Relaxed surfaces of Zn3Al3N5 (R3m)

Miller indices refer to the conventional cell with roughly a = 3.3 Å, c = 39.9 Å. A slab's termination, or an adsorbate's site, needn't be the most stable one. Unless it was free, the lattice is the bulk crystal's, which may come from another functional.

A (0001) slab (3 Al, 5 N and 3 Zn atoms), relaxed in r2SCAN with the first 4 atoms held:
11
Lattice="3.2377 0 0 -1.6188 2.8039 0 0 0 25.1627" pbc="T T F"
N 1.619 0.935 10.927
Al 0 1.869 11.358
N 0 1.869 13.304
Al 1.619 0.935 13.771
Zn 0 0 7
N 0 1.869 7.825
Zn 1.619 0.935 8.955
N 1.619 0.935 15.689
Zn 0 1.869 16.08
Al 1.619 0.935 18.176
N 0 1.869 18.296

A (11-20) slab (21 Al, 35 N and 21 Zn atoms), relaxed in r2SCAN:
77
Lattice="5.6079 0 0 1.8693 13.2677 0 0 0 23.6531" pbc="T T F"
N 1.905 7.86 6.719
Zn 5.525 8.09 6.69
N 5.687 10.216 7.032
Zn 1.578 1.046 7.085
N 1.839 2.937 7.134
N 5.655 5.392 7.071
Al 1.722 6.042 7.128
Al 1.805 9.7 7.149
Zn 5.843 12.209 7.086
N 1.867 13.214 7.075
Al 5.807 3.598 7.336
N 4.702 7.849 8.427
Zn 4.646 1.023 8.513
Al 4.676 5.91 8.545
Zn 2.81 7.863 8.525
N 4.684 13.206 8.513
Al 2.801 3.457 8.602
N 2.804 5.454 8.576
Al 4.71 9.857 8.574
N 2.846 10.22 8.6
Zn 2.812 12.288 8.585
N 4.645 3.032 8.667
Zn 5.573 7.885 10.146
Zn 1.844 1.01 10.202
N 1.863 3.046 10.239
N 5.591 5.434 10.216
Al 1.856 5.873 10.216
N 1.866 7.842 10.169
Al 1.873 9.843 10.221
N 5.619 10.269 10.216
Zn 5.623 12.351 10.189
N 1.885 13.266 10.228
Al 5.604 3.473 10.256
N 2.811 0.016 11.827
Zn 4.686 1.004 11.827
N 4.66 3.027 11.827
Al 2.804 3.466 11.827
N 2.801 5.425 11.827
Al 4.669 5.894 11.827
Zn 2.789 7.884 11.827
N 4.683 7.855 11.827
Al 4.687 9.855 11.827
N 2.815 10.261 11.827
Zn 2.805 12.322 11.827
N 1.863 3.046 13.414
Al 5.604 3.473 13.397
N 5.591 5.434 13.437
Al 1.856 5.873 13.437
Al 1.873 9.843 13.432
N 5.619 10.269 13.437
N 1.885 13.266 13.425
Zn 1.844 1.01 13.451
N 1.866 7.842 13.484
Zn 5.573 7.885 13.507
Zn 5.623 12.351 13.464
N 4.645 3.032 14.986
Zn 4.646 1.023 15.14
Al 2.801 3.457 15.051
N 2.804 5.454 15.077
Al 4.676 5.91 15.108
Zn 2.81 7.863 15.128
Al 4.71 9.857 15.079
N 2.846 10.22 15.053
Zn 2.812 12.288 15.068
N 4.684 13.206 15.14
N 4.702 7.849 15.226
Al 5.807 3.598 16.317
N 1.839 2.937 16.519
Al 1.722 6.042 16.525
Al 1.805 9.7 16.504
Zn 1.578 1.046 16.568
N 5.655 5.392 16.582
N 5.687 10.216 16.621
Zn 5.843 12.209 16.567
N 1.867 13.214 16.579
N 1.905 7.86 16.934
Zn 5.525 8.09 16.963

A (0001) slab (3 Al, 5 N and 3 Zn atoms), relaxed in r2SCAN with the first 4 atoms held:
11
Lattice="3.2377 0 0 -1.6188 2.8039 0 0 0 25.2339" pbc="T T F"
N 0 0 10.393
Zn 0 1.869 11.391
N 0 1.869 13.402
Al 0 0 13.833
Al 0 0 7.173
N 1.619 0.935 7.304
Zn 1.619 0.935 9.5
N 0 0 15.738
Al 0 1.869 16.289
N 0 1.869 18.204
Zn 0 0 18.55

A (10-11) slab (12 Al, 20 N and 12 Zn atoms), relaxed in r2SCAN with the first 22 atoms held:
44
Lattice="3.2377 0 0 -1.6188 13.3006 0 0 0 24.0589" pbc="T T F"
Zn 1.619 12.501 9.767
N 1.619 10.461 9.911
Zn 1.619 8.063 10.08
N 1.619 5.584 10.254
Al 1.619 3.643 10.391
N 1.619 0.211 10.633
Al 0 10.098 10.873
N 0 8.088 11.015
Al 0 6.116 11.154
N 0 3.279 11.354
Zn 0 1.273 11.495
Zn 0 12.698 12.564
N 0 10.658 12.708
Zn 0 8.26 12.877
N 0 5.781 13.051
Al 0 3.84 13.188
N 0 0.408 13.43
Al 1.619 10.295 13.67
N 1.619 8.285 13.812
Al 1.619 6.313 13.951
N 1.619 3.476 14.151
Zn 1.619 1.47 14.292
Zn 0 8.202 7.079
Zn 0 12.197 7.156
N 0 10.257 7.251
N 0 5.367 7.636
N 1.619 13.207 7.824
Al 0 3.637 7.986
N 1.619 7.911 8.071
Al 1.619 9.963 8.08
Al 1.619 6.017 8.26
Zn 1.619 0.99 8.58
N 1.619 2.972 8.599
Zn 1.619 12.958 15.527
N 1.619 10.802 15.606
N 1.619 6.018 15.78
Zn 1.619 8.138 15.79
Al 1.619 4.075 15.92
N 1.619 0.88 16.28
Al 0 10.057 16.297
Al 0 6.148 16.677
N 0 4.04 16.821
Zn 0 1.942 16.883
N 0 8.281 16.855

A (01-12) slab (24 Al, 40 N and 24 Zn atoms), relaxed in r2SCAN with the first 38 atoms held:
88
Lattice="6.4754 0 0 0 13.3987 0 0 0 25.046" pbc="T T F"
N 1.619 4.957 10.498
N 4.857 4.957 10.498
Zn 0 0.481 10.811
Zn 3.238 0.481 10.811
Zn 1.619 7.417 10.845
Zn 4.857 7.417 10.845
N 0 2.473 11.092
N 3.238 2.473 11.092
N 1.619 9.798 11.18
N 4.857 9.798 11.18
Al 0 5.289 11.489
Al 3.238 5.289 11.489
Zn 1.619 11.823 11.465
Zn 4.857 11.823 11.465
N 0 7.246 11.764
N 3.238 7.246 11.764
Al 0 9.241 12.046
Al 3.238 9.241 12.046
N 0 12.631 12.523
N 3.238 12.631 12.523
Al 0 2.639 13.003
Al 3.238 2.639 13.003
N 0 4.565 13.274
N 3.238 4.565 13.274
Zn 1.619 0.09 13.588
Zn 4.857 0.09 13.588
Zn 0 7.026 13.621
Zn 3.238 7.026 13.621
N 1.619 2.081 13.868
N 4.857 2.081 13.868
N 0 9.407 13.957
N 3.238 9.407 13.957
Zn 0 11.432 14.242
Zn 3.238 11.432 14.242
Al 1.619 4.898 14.265
Al 4.857 4.898 14.265
N 1.619 6.855 14.541
N 4.857 6.855 14.541
N 0 0.025 6.941
Zn 0 11.713 7.584
Al 0 3.442 7.912
Al 3.238 3.429 7.946
N 0 5.224 7.912
N 3.238 5.205 7.916
Zn 0 8.064 7.917
Zn 3.238 8.144 7.956
Zn 1.312 0.653 8.194
Zn 5.163 0.653 8.194
N 1.618 2.663 8.406
N 4.858 2.663 8.406
N 0 10.061 8.435
Al 1.625 5.738 8.641
Al 4.851 5.738 8.641
N 3.238 10.149 8.566
N 1.623 7.65 8.851
N 4.852 7.65 8.851
Zn 3.238 12.043 8.97
Al 1.604 9.672 9.276
Al 4.871 9.672 9.276
N 1.703 13.057 9.849
N 4.772 13.057 9.849
Al 1.625 3.037 10.308
Al 4.851 3.037 10.308
Al 1.617 8.844 14.837
Al 4.859 8.844 14.837
N 1.521 12.192 15.254
N 4.955 12.192 15.254
Al 1.592 2.311 15.764
Al 4.884 2.311 15.764
N 1.581 4.233 16.012
N 4.894 4.233 16.012
Zn 0 13.334 16.068
Zn 1.658 6.439 16.44
Zn 4.817 6.439 16.44
N 0 1.806 16.519
N 3.238 2.247 16.772
N 1.634 8.845 16.797
N 4.842 8.845 16.797
Al 3.238 4.279 16.934
Al 0 4.543 16.905
Zn 1.974 11.701 16.999
Zn 4.502 11.701 16.999
Al 0 8.155 17.341
Al 3.238 8.105 17.394
N 3.238 6.203 17.549
N 0 6.3 17.514
Zn 3.238 0.619 17.708
N 3.238 12.246 18.296
